Relaxed crystal structures

LiBi (P-6m2), relaxed in r2SCAN:
{"group": "P-6m2", "cell": {"a": 3.479, "c": 4.64}, "sites": [["Bi", "1a", 0, 0, 0], ["Li", "1d", "1/3", "2/3", 0.5]]}

CaBi (P4/mmm), relaxed in r2SCAN:
{"group": "P4/mmm", "cell": {"a": 3.757, "c": 4.348}, "sites": [["Bi", "1a", 0, 0, 0], ["Ca", "1d", 0.5, 0.5, 0.5]]}

CaBi (P63/mmc), relaxed in r2SCAN:
{"group": "P6_3/mmc", "cell": {"a": 4.154, "c": 8.922}, "sites": [["Ca", "2a", 0, 0, 0], ["Bi", "2c", "1/3", "2/3", 0.25]]}

CaBi (P63/mmc), relaxed in PBEsol:
{"group": "P6_3/mmc", "cell": {"a": 4.874, "c": 6.552}, "sites": [["Bi", "2a", 0, 0, 0], ["Ca", "2c", "1/3", "2/3", 0.25]]}
